Relaxed structures from a DFT study of interstitial H in amorphous In-Ga-Zn oxide (In:Ga:Zn = 2:3:1)

They can include metastable forms and reference structures, such as a clean host or a free molecule. Learned potentials proposed many of the starting structures, and made any amorphous part.

A periodic cell (Ga36HIn24O102Zn12, charge +1), relaxed in r2SCAN:
175
Lattice="12.9499 0 0 0 12.9499 0 0 0 12.9499" pbc="T T T"
O 7.86 6.344 0.042
O 11.736 9.664 0.007
In 11.588 3.212 0.213
O 0.252 6.954 0.181
Ga 0.308 12.884 0.342
O 0.257 1.887 0.536
Zn 9.995 10.404 0.479
O 6.334 8.814 0.598
O 4.991 0.757 0.719
Zn 9.503 5.583 0.731
O 6.744 11.403 0.981
In 6.506 5.174 1.23
O 1.494 11.619 1.175
O 3.082 5.537 1.425
O 10.109 2.075 1.521
O 2.616 2.49 1.537
In 3.006 0.218 1.581
Ga 8.339 2.518 1.556
In 12.214 8.384 1.602
O 9.505 12.001 1.565
O 5.452 3.376 1.664
O 12.454 4.306 1.849
O 12.104 12.636 1.814
In 1.076 5.749 1.901
O 10.355 6.826 1.869
O 1.911 8.456 1.884
Ga 7.79 12.478 1.975
In 3.924 7.724 2.106
Ga 6.627 9.828 2.141
O 8.255 4.285 2.177
O 10.196 9.543 2.267
O 7.441 1.207 2.512
O 5.633 6.498 2.545
Ga 10.875 0.808 2.609
Zn 5.531 1.448 2.601
In 0.759 2.505 2.659
In 3.675 3.952 2.765
O 4.932 9.564 2.812
Ga 9.507 8.027 3.046
O 7.711 8.437 3.032
O 12.933 6.97 3.115
In 0.55 11.672 3.127
O 4.294 12.56 3.127
O 1.636 0.598 3.261
Zn 11.431 5.755 3.263
O 12.825 9.638 3.259
Ga 9.623 11.05 3.309
O 7.647 11.185 3.402
O 12.025 1.893 3.647
O 1.633 4.228 3.65
Ga 1.583 8.753 3.77
Ga 4.084 10.848 3.812
Ga 6.707 7.119 3.89
O 4.416 2.192 3.999
O 10.197 12.722 4.022
Ga 8.478 4.25 4.08
O 3.108 7.694 4.086
O 2.267 10.616 4.177
Zn 3.187 0.765 4.487
O 9.258 2.494 4.46
O 8.093 6.069 4.511
O 10.601 7.553 4.498
O 4.463 4.836 4.572
O 10.283 4.886 4.555
O 9.981 10.135 4.848
O 6.979 3.433 4.954
In 11.187 3.033 5.128
In 11.832 9.222 5.15
Zn 6.904 11.637 5.211
O 12.588 11.66 5.204
Ga 5.152 3.302 5.3
O 5.83 7.681 5.373
O 5.019 11.05 5.381
Ga 1.45 4.38 5.541
In 3.978 6.567 5.597
O 0.856 8.793 5.633
Ga 7.963 1.988 5.665
Ga 9.6 6.506 5.678
Ga 11.051 12.666 5.682
O 6.929 0.512 5.844
O 2.585 3.058 6.053
O 12.591 4.309 6.052
O 2.605 0.169 6.178
O 1.965 6.046 6.153
In 1.424 11.38 6.278
O 11.322 1.396 6.477
O 8.77 8.063 6.537
Ga 9.435 9.998 6.602
O 7.593 10.328 6.589
Ga 6.904 8.407 6.694
Ga 1.116 7.502 6.912
O 10.071 11.845 7.033
O 5.289 2.759 7.067
Ga 4.398 10.731 7.061
Ga 2.367 1.707 7.212
O 8.63 2.531 7.344
O 11.173 9.464 7.27
H 12.868 1.561 7.383
O 9.991 5.866 7.387
O 2.715 10.268 7.419
Zn 5.859 0.799 7.465
O 12.358 7.061 7.5
O 4.442 5.976 7.588
Ga 12.083 5.181 7.672
O 5.468 9.29 7.665
O 0.638 1.776 8.015
Ga 4.95 4.255 8.179
O 6.993 7.237 8.212
O 0.518 11.776 8.174
O 5.217 12.022 8.152
In 10.418 1.943 8.344
Zn 6.726 10.745 8.328
O 2.14 7.805 8.412
Ga 8.806 6.942 8.469
In 11.516 11.248 8.485
O 0.723 4.921 8.644
O 3.089 1.124 8.81
O 11.347 3.791 8.804
Ga 7.599 2.732 8.898
Ga 11.613 8.084 8.913
O 3.355 3.878 8.993
In 5.069 7.73 9.041
O 7.064 0.969 9.063
In 2.529 5.83 9.074
O 6.456 4.107 9.242
O 11.345 0.369 9.321
O 9.742 8.435 9.258
In 2.095 9.744 9.447
In 1.136 0.252 9.601
O 12.68 9.477 9.614
O 8.053 10.965 9.612
Zn 0.248 3.448 9.761
Zn 4.336 12.719 9.903
O 9.086 2.849 10.015
O 8.67 5.878 10.018
O 4.029 9.187 10.11
Ga 3.261 2.5 10.175
O 4.536 6.094 10.242
O 2.571 11.762 10.226
O 11.675 6.675 10.262
Ga 7.502 12.624 10.32
Ga 9.239 9.8 10.407
In 10.391 4.808 10.464
O 10.715 10.953 10.557
O 1.363 2.135 10.675
In 6.7 5.704 10.707
O 4.746 1.627 10.812
O 6.515 7.9 10.985
O 1.863 6.18 11.076
O 5.918 12.081 11.068
Ga 10.852 12.914 11.064
O 8.924 0.191 11.334
Ga 0.068 6.126 11.433
Ga 12.501 10.219 11.398
O 12.409 4.354 11.479
O 1.383 9.71 11.626
O 12.627 12.225 11.638
Ga 9.085 2.087 11.719
O 10.9 1.681 11.829
O 3.205 3.49 11.969
In 4.893 9.117 11.968
O 8.915 9.339 12.15
In 3.602 5.622 12.164
Zn 2.41 11.343 12.181
O 5.66 4.768 12.297
O 9.834 4.183 12.445
Ga 7.621 8.085 12.479
O 2.23 0.466 12.563
Ga 1.915 2.305 12.622
In 5.31 2.601 12.558
O 7.601 2.393 12.791
Ga 5.453 12.117 12.831
O 3.717 7.661 12.899
Zn 1.811 8.296 12.86
O 4.136 10.856 12.886

A periodic cell (Ga36HIn24O102Zn12, charge +1), relaxed in HSE06:
175
Lattice="12.9499 0 0 0 12.9499 0 0 0 12.9499" pbc="T T T"
O 7.863 6.35 0.104
In 11.614 3.18 0.18
O 0.248 6.949 0.185
Ga 0.282 12.849 0.352
O 0.271 1.822 0.499
Zn 9.993 10.374 0.473
O 6.341 8.832 0.58
O 4.99 0.755 0.717
Zn 9.516 5.587 0.765
O 6.72 11.411 0.997
In 6.504 5.17 1.247
O 1.484 11.621 1.177
O 3.057 5.524 1.432
O 10.124 2.063 1.512
O 2.619 2.463 1.53
Ga 8.361 2.519 1.549
In 2.994 0.211 1.579
In 12.211 8.377 1.603
O 9.492 11.981 1.55
O 5.436 3.386 1.657
O 12.564 4.207 1.753
O 12.099 12.62 1.842
In 1.047 5.706 1.874
O 10.37 6.842 1.91
O 1.92 8.475 1.892
Ga 7.79 12.476 1.971
In 3.903 7.71 2.121
Ga 6.608 9.833 2.133
O 8.252 4.276 2.184
O 10.198 9.547 2.27
O 7.444 1.209 2.481
O 5.631 6.509 2.539
Ga 10.895 0.824 2.621
Zn 5.534 1.46 2.581
In 0.761 2.491 2.627
In 3.659 3.94 2.76
O 4.919 9.559 2.808
O 7.699 8.456 3.028
O 0.017 6.961 3.099
Ga 9.492 8.052 3.056
In 0.557 11.657 3.128
O 4.265 12.543 3.116
O 1.625 0.589 3.251
O 12.82 9.626 3.259
Ga 9.626 11.069 3.292
Zn 11.411 5.923 3.447
O 7.65 11.2 3.401
O 12.034 1.917 3.644
O 1.636 4.2 3.645
Ga 1.573 8.736 3.774
Ga 4.066 10.837 3.812
Ga 6.698 7.137 3.884
O 4.427 2.191 3.993
O 10.204 12.736 4.017
Ga 8.491 4.267 4.083
O 3.106 7.69 4.096
O 2.252 10.604 4.191
Zn 3.182 0.765 4.467
O 9.264 2.516 4.47
O 8.096 6.092 4.481
O 10.586 7.573 4.524
O 4.45 4.831 4.563
O 10.281 4.897 4.603
O 10.003 10.167 4.831
O 6.992 3.459 4.961
In 11.194 3.041 5.122
In 11.835 9.26 5.158
Zn 6.886 11.665 5.201
O 12.597 11.658 5.208
Ga 5.164 3.308 5.284
O 5.821 7.673 5.375
O 5 11.056 5.379
Ga 1.472 4.371 5.522
In 3.978 6.556 5.594
O 0.827 8.747 5.624
Ga 7.969 2.015 5.672
Ga 9.528 6.561 5.716
Ga 11.056 12.671 5.675
O 6.935 0.543 5.838
O 12.616 4.295 6.049
O 2.603 3.065 6.061
O 1.968 6.037 6.149
O 2.595 0.18 6.167
In 1.424 11.407 6.289
O 8.721 8.15 6.439
O 11.322 1.406 6.468
Ga 9.418 10.012 6.57
O 7.58 10.381 6.59
Ga 6.885 8.444 6.679
Ga 1.099 7.476 6.912
O 10.089 11.837 7.02
O 5.304 2.784 7.054
Ga 4.391 10.737 7.062
Ga 2.371 1.713 7.202
O 11.156 9.454 7.266
H 12.875 1.54 7.375
O 8.639 2.529 7.355
O 9.87 5.92 7.407
O 2.703 10.285 7.424
Zn 5.878 0.812 7.464
O 12.347 7.01 7.519
O 4.453 5.99 7.589
Ga 12.18 5.136 7.689
O 5.459 9.301 7.668
O 0.643 1.761 8
O 5.211 12.035 8.142
Ga 4.963 4.265 8.168
O 7.003 7.286 8.207
O 0.493 11.793 8.165
In 10.431 1.959 8.333
Zn 6.725 10.769 8.32
O 2.108 7.792 8.416
Ga 8.77 6.922 8.547
In 11.507 11.239 8.477
O 0.786 4.883 8.662
O 3.103 1.141 8.797
O 11.347 3.816 8.794
Ga 7.613 2.743 8.904
Ga 11.596 8.067 8.912
O 3.389 3.896 9.012
In 5.097 7.727 9.048
O 7.071 0.984 9.071
In 2.558 5.841 9.098
O 6.471 4.123 9.23
O 11.306 0.368 9.302
O 9.729 8.422 9.265
In 2.109 9.717 9.449
In 1.185 0.246 9.561
O 12.668 9.46 9.61
O 8.031 10.961 9.633
Zn 0.261 3.44 9.798
Zn 4.349 12.727 9.903
O 9.099 2.863 10.016
O 8.646 5.87 10.087
O 4.03 9.147 10.117
Ga 3.273 2.51 10.174
O 2.578 11.746 10.192
O 4.532 6.104 10.255
O 11.674 6.661 10.269
Ga 7.504 12.632 10.323
Ga 9.233 9.8 10.402
In 10.392 4.814 10.475
O 10.709 10.947 10.532
O 1.386 2.101 10.663
In 6.671 5.678 10.732
O 4.754 1.649 10.816
O 6.508 7.861 11.003
Ga 10.853 12.911 11.045
O 1.864 6.168 11.088
O 5.923 12.115 11.076
O 8.929 0.195 11.327
Ga 0.07 6.119 11.439
Ga 12.498 10.204 11.39
O 12.421 4.345 11.46
O 1.383 9.704 11.614
Ga 9.089 2.081 11.709
O 12.596 12.197 11.657
O 10.898 1.677 11.813
O 3.193 3.48 11.975
In 4.883 9.081 11.977
O 8.912 9.318 12.136
In 3.59 5.608 12.18
Zn 2.413 11.343 12.158
O 5.65 4.768 12.318
O 9.884 4.208 12.461
Ga 7.62 8.069 12.485
O 2.278 0.432 12.552
Ga 1.931 2.257 12.613
In 5.304 2.598 12.566
O 7.621 2.416 12.785
O 4.143 10.839 12.847
Ga 5.444 12.111 12.831
O 3.714 7.641 12.917
Zn 1.81 8.297 12.872
O 11.738 9.633 12.947

A periodic cell (Ga36HIn24O102Zn12, charge -1), relaxed in r2SCAN:
175
Lattice="12.9499 0 0 0 12.9499 0 0 0 12.9499" pbc="T T T"
O 11.776 9.657 0.021
In 11.65 3.148 0.179
O 7.943 6.349 0.199
O 0.2 6.916 0.163
Zn 10.015 10.379 0.441
Ga 0.336 12.819 0.35
O 0.302 1.785 0.555
O 6.337 8.768 0.596
O 5.028 0.744 0.674
Zn 9.583 5.545 0.833
O 6.765 11.368 0.94
In 6.544 5.138 1.219
O 1.515 11.55 1.169
O 3.088 5.497 1.417
O 10.129 2.02 1.476
O 9.529 11.991 1.505
In 3.042 0.129 1.622
O 2.674 2.406 1.594
Ga 8.368 2.495 1.578
In 12.218 8.344 1.603
O 5.468 3.359 1.658
O 12.629 4.17 1.739
O 1.857 8.339 1.827
O 12.154 12.555 1.839
In 1.072 5.712 1.877
Ga 7.81 12.456 1.923
O 10.417 6.824 1.953
In 3.914 7.673 2.068
Ga 6.627 9.809 2.115
O 8.285 4.256 2.195
O 10.174 9.523 2.23
O 7.449 1.173 2.485
O 5.622 6.437 2.544
Ga 10.916 0.763 2.56
Zn 5.535 1.407 2.566
In 0.814 2.442 2.67
In 3.707 3.932 2.767
O 4.936 9.486 2.754
O 7.702 8.442 3.027
O 0.033 6.922 3.146
Ga 9.498 8.039 3.072
O 4.395 12.491 3.083
O 12.802 9.588 3.249
In 0.629 11.586 3.161
Ga 9.632 11.034 3.257
O 1.713 0.524 3.356
O 7.667 11.187 3.364
O 12.044 1.87 3.591
Zn 11.437 5.939 3.561
O 1.674 4.188 3.653
Ga 1.577 8.664 3.741
Ga 4.115 10.777 3.787
Ga 6.678 7.134 3.869
O 4.456 2.146 4.015
O 3.081 7.552 4.018
O 2.314 10.459 3.985
O 10.219 12.69 3.962
Ga 8.508 4.258 4.089
O 9.261 2.474 4.379
O 8.089 6.092 4.444
Zn 3.293 0.687 4.582
O 4.444 4.753 4.614
O 10.268 4.878 4.618
O 10.583 7.569 4.555
O 10.001 10.138 4.801
O 7.064 3.469 5.046
In 11.193 3.015 5.062
In 11.87 9.286 5.193
Zn 6.908 11.688 5.187
Ga 5.25 3.25 5.28
O 5.163 10.813 5.288
O 12.612 11.565 5.258
O 5.781 7.654 5.354
Ga 1.45 4.362 5.514
In 3.973 6.523 5.578
O 0.838 8.637 5.564
Ga 11.049 12.615 5.625
Ga 8.076 1.987 5.71
Ga 9.434 6.633 5.724
O 6.95 0.564 5.835
O 12.583 4.312 6.026
O 3.23 12.558 6.1
O 2.333 2.946 6.193
O 1.98 5.996 6.193
O 11.251 1.354 6.313
O 8.585 8.226 6.312
H 0.912 0.721 6.41
Ga 9.361 10.007 6.534
In 1.357 11.765 6.534
Ga 6.761 8.588 6.636
O 7.547 10.462 6.647
Ga 1.136 7.478 6.922
Ga 4.211 11.054 6.873
O 5.284 2.747 7.046
O 10.073 11.785 6.954
O 8.814 2.516 7.349
O 11.106 9.399 7.273
Ga 1.591 1.826 7.389
O 9.756 6.056 7.417
O 2.596 10.331 7.421
Zn 5.859 0.851 7.468
O 12.379 7 7.54
O 4.453 5.946 7.574
O 5.305 9.409 7.595
Ga 12.217 5.138 7.69
Ga 4.982 4.218 8.148
O 6.914 7.422 8.199
O 5.161 12.111 8.154
In 10.816 1.965 8.26
O 2.195 7.79 8.407
Zn 6.572 10.755 8.369
O 0.416 11.786 8.425
In 11.399 11.206 8.509
O 0.094 1.892 8.585
Ga 8.66 7.004 8.564
O 2.726 1.172 8.731
O 11.191 3.995 8.726
O 0.808 4.819 8.662
Ga 7.762 2.758 8.859
In 4.932 7.803 8.919
Ga 11.523 8.054 8.882
O 7.095 1.037 9.058
O 3.459 3.908 9.1
O 6.538 4.127 9.145
In 2.557 5.809 9.093
O 10.896 0.202 9.292
O 9.662 8.475 9.26
In 2.092 9.802 9.414
O 12.585 9.435 9.607
O 7.999 10.981 9.599
In 1.032 0.272 9.852
Zn 0.225 3.416 9.861
Zn 4.303 12.69 9.906
Ga 3.199 2.441 10.118
O 9.097 2.959 10.105
O 8.597 5.968 10.116
O 4.014 9.224 10.124
O 4.504 6.19 10.239
O 11.624 6.675 10.269
O 2.578 11.785 10.274
Ga 7.5 12.668 10.288
Ga 9.15 9.811 10.431
In 10.309 4.833 10.475
In 6.602 5.718 10.627
O 4.684 1.572 10.729
O 10.66 10.915 10.678
O 1.434 2.182 10.873
O 6.544 7.88 11.018
O 5.922 12.088 11.039
O 1.839 6.139 11.092
Ga 10.736 12.873 11.085
O 8.834 0.205 11.439
O 12.371 4.335 11.437
Ga 0.03 6.106 11.415
Ga 12.474 10.178 11.371
O 1.367 9.68 11.578
O 12.644 12.244 11.592
Ga 9.083 2.114 11.741
O 10.906 1.649 11.796
In 4.924 9.061 11.951
O 3.316 3.46 12.06
In 3.605 5.582 12.168
O 8.902 9.305 12.169
Zn 2.439 11.273 12.2
O 5.695 4.776 12.27
In 5.32 2.578 12.507
O 9.889 4.182 12.506
Ga 7.642 8.02 12.511
O 2.306 0.404 12.609
Ga 2.012 2.255 12.702
O 7.599 2.44 12.815
Zn 1.79 8.241 12.802
Ga 5.468 12.09 12.799
O 3.707 7.627 12.87
O 4.173 10.807 12.882

A periodic cell (Ga36HIn24O102Zn12, charge -1), relaxed in HSE06:
175
Lattice="12.9499 0 0 0 12.9499 0 0 0 12.9499" pbc="T T T"
O 11.784 9.643 0.014
In 11.656 3.139 0.166
O 7.925 6.348 0.215
O 0.203 6.914 0.163
Zn 10.016 10.353 0.439
Ga 0.329 12.814 0.352
O 0.305 1.772 0.54
O 6.353 8.788 0.574
O 5.016 0.742 0.673
Zn 9.57 5.555 0.835
O 6.746 11.378 0.966
In 6.535 5.132 1.227
O 1.513 11.557 1.168
O 3.075 5.488 1.427
O 10.133 2.016 1.478
O 9.522 11.974 1.5
In 3.027 0.136 1.624
O 2.669 2.396 1.595
Ga 8.375 2.492 1.576
In 12.225 8.343 1.603
O 5.448 3.366 1.654
O 12.672 4.146 1.693
O 1.866 8.336 1.831
O 12.163 12.558 1.85
In 1.064 5.704 1.863
Ga 7.816 12.449 1.933
O 10.415 6.838 1.952
In 3.906 7.661 2.082
Ga 6.622 9.805 2.107
O 8.268 4.247 2.2
O 10.183 9.525 2.236
O 7.446 1.17 2.468
O 5.63 6.449 2.535
Ga 10.934 0.775 2.565
Zn 5.533 1.413 2.554
In 0.814 2.442 2.654
O 4.936 9.48 2.749
In 3.692 3.923 2.768
O 7.703 8.444 3.017
O 0.033 6.915 3.121
Ga 9.499 8.048 3.068
O 4.369 12.482 3.074
O 12.806 9.584 3.249
In 0.638 11.577 3.158
O 1.701 0.522 3.344
Ga 9.644 11.042 3.251
O 7.681 11.191 3.373
O 12.047 1.902 3.579
Zn 11.423 5.973 3.574
O 1.668 4.17 3.655
Ga 1.579 8.659 3.742
Ga 4.112 10.769 3.782
Ga 6.682 7.14 3.865
O 4.462 2.144 4.015
O 3.085 7.553 4.027
O 2.315 10.447 3.971
O 10.24 12.695 3.955
Ga 8.513 4.261 4.09
O 9.26 2.483 4.397
O 8.091 6.095 4.435
Zn 3.287 0.679 4.57
O 4.438 4.749 4.604
O 10.273 4.872 4.604
O 10.571 7.582 4.559
O 10.031 10.164 4.8
In 11.193 3.021 5.055
O 7.069 3.479 5.055
In 11.876 9.296 5.196
Zn 6.904 11.698 5.191
Ga 5.256 3.254 5.271
O 5.149 10.827 5.288
O 12.632 11.569 5.263
O 5.78 7.644 5.351
Ga 1.447 4.356 5.512
In 3.974 6.512 5.573
O 0.821 8.609 5.558
Ga 11.063 12.613 5.62
Ga 8.079 2.003 5.726
Ga 9.406 6.661 5.726
O 6.959 0.578 5.842
O 12.583 4.304 6.033
O 3.208 12.553 6.094
O 2.318 2.944 6.199
O 1.981 5.992 6.185
O 11.253 1.36 6.297
O 8.564 8.26 6.258
H 0.899 0.726 6.411
Ga 9.364 10.017 6.519
Ga 6.753 8.6 6.626
O 7.552 10.475 6.648
In 1.348 11.782 6.561
Ga 1.123 7.46 6.923
Ga 4.2 11.064 6.874
O 5.28 2.768 7.039
O 10.093 11.785 6.95
O 11.098 9.403 7.271
Ga 1.592 1.827 7.394
O 8.82 2.51 7.366
O 9.709 6.074 7.408
O 2.587 10.349 7.443
Zn 5.869 0.863 7.471
O 4.458 5.958 7.572
O 12.37 6.985 7.556
O 5.303 9.406 7.595
Ga 12.238 5.121 7.702
Ga 4.982 4.229 8.148
O 5.157 12.117 8.149
In 10.838 1.962 8.239
O 6.93 7.451 8.194
O 2.165 7.78 8.414
Zn 6.57 10.762 8.357
O 0.394 11.814 8.428
In 11.397 11.207 8.509
O 0.1 1.893 8.591
Ga 8.653 6.997 8.592
O 2.725 1.178 8.734
O 11.186 3.993 8.724
O 0.822 4.821 8.676
Ga 7.769 2.765 8.87
In 4.967 7.791 8.924
Ga 11.523 8.048 8.896
O 7.094 1.049 9.067
O 3.466 3.92 9.107
O 6.54 4.135 9.139
In 2.562 5.819 9.111
O 10.884 0.211 9.279
O 9.665 8.467 9.269
In 2.126 9.783 9.424
O 12.571 9.44 9.61
O 7.98 10.976 9.615
In 1.051 0.269 9.849
Zn 0.236 3.41 9.868
Zn 4.311 12.695 9.914
Ga 3.203 2.448 10.114
O 9.08 2.983 10.13
O 8.589 5.956 10.131
O 4.027 9.185 10.128
O 4.507 6.184 10.24
O 11.625 6.665 10.279
O 2.581 11.778 10.266
Ga 7.499 12.673 10.287
Ga 9.154 9.817 10.425
In 10.31 4.828 10.479
In 6.598 5.693 10.642
O 4.68 1.589 10.739
O 10.656 10.925 10.668
O 1.45 2.168 10.87
O 6.534 7.848 11.025
O 1.842 6.129 11.105
O 5.926 12.117 11.054
Ga 10.736 12.881 11.067
O 8.838 0.21 11.423
O 12.377 4.328 11.431
Ga 0.031 6.096 11.42
Ga 12.481 10.179 11.368
O 1.373 9.672 11.567
O 12.643 12.239 11.594
Ga 9.078 2.106 11.74
O 10.896 1.645 11.802
In 4.92 9.032 11.958
O 3.311 3.461 12.073
In 3.604 5.573 12.174
O 8.904 9.289 12.154
Zn 2.441 11.272 12.199
O 5.691 4.769 12.28
In 5.307 2.575 12.516
O 9.92 4.2 12.513
Ga 7.642 8.01 12.502
O 2.313 0.396 12.613
Ga 2.016 2.241 12.699
O 7.605 2.443 12.819
Zn 1.795 8.231 12.804
O 4.183 10.791 12.849
Ga 5.464 12.085 12.807
O 3.715 7.607 12.885

A periodic cell (Ga36In24O102Zn12), relaxed in r2SCAN:
174
Lattice="12.9499 0 0 0 12.9499 0 0 0 12.9499" pbc="T T T"
In 11.608 3.138 0.22
O 7.906 6.359 0.16
O 0.29 6.946 0.162
Zn 9.993 10.359 0.45
Ga 0.32 12.803 0.372
O 0.283 1.792 0.548
O 6.295 8.758 0.619
O 5.015 0.754 0.7
Zn 9.54 5.55 0.805
O 6.756 11.347 0.942
In 6.522 5.159 1.234
O 1.503 11.585 1.266
O 3.099 5.485 1.403
O 10.069 1.991 1.46
O 9.5 11.97 1.528
O 2.645 2.417 1.56
Ga 8.306 2.479 1.575
In 12.202 8.338 1.605
In 3.014 0.158 1.702
O 5.497 3.357 1.695
O 12.541 4.223 1.781
O 12.107 12.562 1.842
In 1.085 5.702 1.859
O 10.407 6.819 1.914
O 1.914 8.424 1.858
Ga 7.78 12.444 1.939
In 3.926 7.685 2.09
Ga 6.591 9.818 2.141
O 8.273 4.255 2.171
O 10.188 9.513 2.249
O 7.401 1.158 2.502
Ga 10.846 0.741 2.561
In 0.769 2.444 2.627
O 5.612 6.448 2.572
Zn 5.475 1.236 2.713
In 3.722 3.898 2.74
O 4.924 9.492 2.846
O 7.702 8.438 3.014
O 4.476 12.413 2.966
O 0.036 6.918 3.125
Ga 9.49 8.014 3.057
In 0.568 11.644 3.173
O 12.824 9.573 3.259
Ga 9.596 11.013 3.279
O 1.683 0.6 3.422
Zn 11.437 5.853 3.434
O 7.636 11.176 3.382
O 12.001 1.867 3.547
O 1.667 4.193 3.573
Ga 1.592 8.713 3.735
Ga 4.114 10.842 3.842
Ga 6.692 7.14 3.879
O 10.178 12.669 3.987
O 4.375 2.12 4.075
Ga 8.507 4.25 4.059
O 3.06 7.584 4.051
O 2.287 10.52 4.123
O 9.253 2.458 4.357
O 8.108 6.092 4.432
O 10.592 7.522 4.522
O 4.404 4.747 4.611
O 10.269 4.858 4.574
O 9.956 10.092 4.816
Zn 2.852 1.136 4.971
In 11.181 2.988 5.038
O 7.078 3.475 5.048
In 11.814 9.214 5.138
Ga 5.268 3.26 5.246
O 12.567 11.559 5.18
Zn 6.927 11.677 5.221
Ga 1.416 4.398 5.389
O 5.809 7.642 5.374
O 5.103 10.981 5.378
In 3.992 6.537 5.578
Ga 11.034 12.589 5.639
Ga 8.098 1.988 5.71
Ga 9.49 6.558 5.71
O 0.848 8.783 5.663
O 6.979 0.569 5.856
O 2.175 2.837 6.033
O 12.571 4.317 5.955
O 1.962 5.996 6.13
O 2.899 12.607 6.158
O 11.274 1.332 6.297
In 1.374 11.171 6.267
O 8.652 8.134 6.438
Ga 9.385 9.964 6.573
O 7.578 10.407 6.606
Ga 6.81 8.474 6.71
Ga 1.137 7.47 6.904
Ga 4.126 11.338 6.895
O 5.269 2.771 7.021
O 10.108 11.744 6.997
O 11.159 9.338 7.254
O 8.863 2.508 7.35
O 9.855 5.944 7.391
O 2.789 10.197 7.431
Zn 5.926 0.918 7.495
O 4.424 5.925 7.569
O 12.444 6.905 7.591
Ga 12.247 5.059 7.651
O 5.452 9.31 7.699
Ga 1.848 2.721 7.821
Ga 5.039 4.24 8.143
O 0.493 11.686 8.144
In 10.872 1.934 8.244
O 6.954 7.18 8.2
O 5.189 12.18 8.165
Zn 6.588 10.758 8.308
O 0.206 1.942 8.441
O 0.998 4.498 8.418
O 2.124 7.745 8.425
Ga 8.739 6.93 8.518
In 11.487 11.157 8.493
O 2.846 1.357 8.677
O 11.313 3.951 8.798
Ga 7.816 2.739 8.874
Ga 11.576 8.028 8.894
O 3.415 3.825 8.961
In 5.064 7.781 9.037
O 7.153 1.018 9.075
In 2.597 5.801 9.051
O 6.555 4.074 9.175
O 11.2 0.208 9.306
O 9.707 8.419 9.255
In 1.152 0.284 9.414
In 2.115 9.768 9.403
O 12.655 9.42 9.607
O 8.008 10.954 9.567
Zn 0.154 3.347 9.953
Zn 4.383 12.713 9.955
O 9.16 2.934 10.1
O 8.649 5.934 10.11
O 2.6 11.835 10.143
Ga 3.283 2.459 10.227
O 4.528 6.078 10.211
O 3.97 9.145 10.168
O 11.691 6.642 10.265
Ga 7.537 12.623 10.296
Ga 9.173 9.787 10.393
In 10.343 4.817 10.504
O 10.684 10.88 10.589
In 6.666 5.674 10.654
O 4.775 1.575 10.763
O 1.453 2.124 10.827
O 1.843 5.985 11.016
O 6.496 7.862 11.008
O 5.96 12.075 11.077
Ga 10.838 12.863 11.079
O 8.925 0.17 11.379
Ga 12.475 10.186 11.388
O 12.393 4.335 11.487
Ga 0.067 6.108 11.451
O 1.388 9.761 11.598
Ga 9.113 2.067 11.734
O 12.579 12.16 11.697
O 10.942 1.661 11.786
O 3.325 3.43 12.024
In 4.889 9.086 11.987
O 8.867 9.323 12.143
Zn 2.446 11.393 12.1
In 3.612 5.58 12.16
O 5.698 4.759 12.284
O 9.879 4.18 12.507
Ga 7.605 8.047 12.503
O 2.296 0.375 12.65
In 5.362 2.559 12.571
Ga 1.987 2.218 12.668
O 7.611 2.385 12.788
O 4.133 10.84 12.849
Ga 5.45 12.105 12.836
O 3.68 7.622 12.874
Zn 1.815 8.374 12.863
O 11.731 9.582 12.943
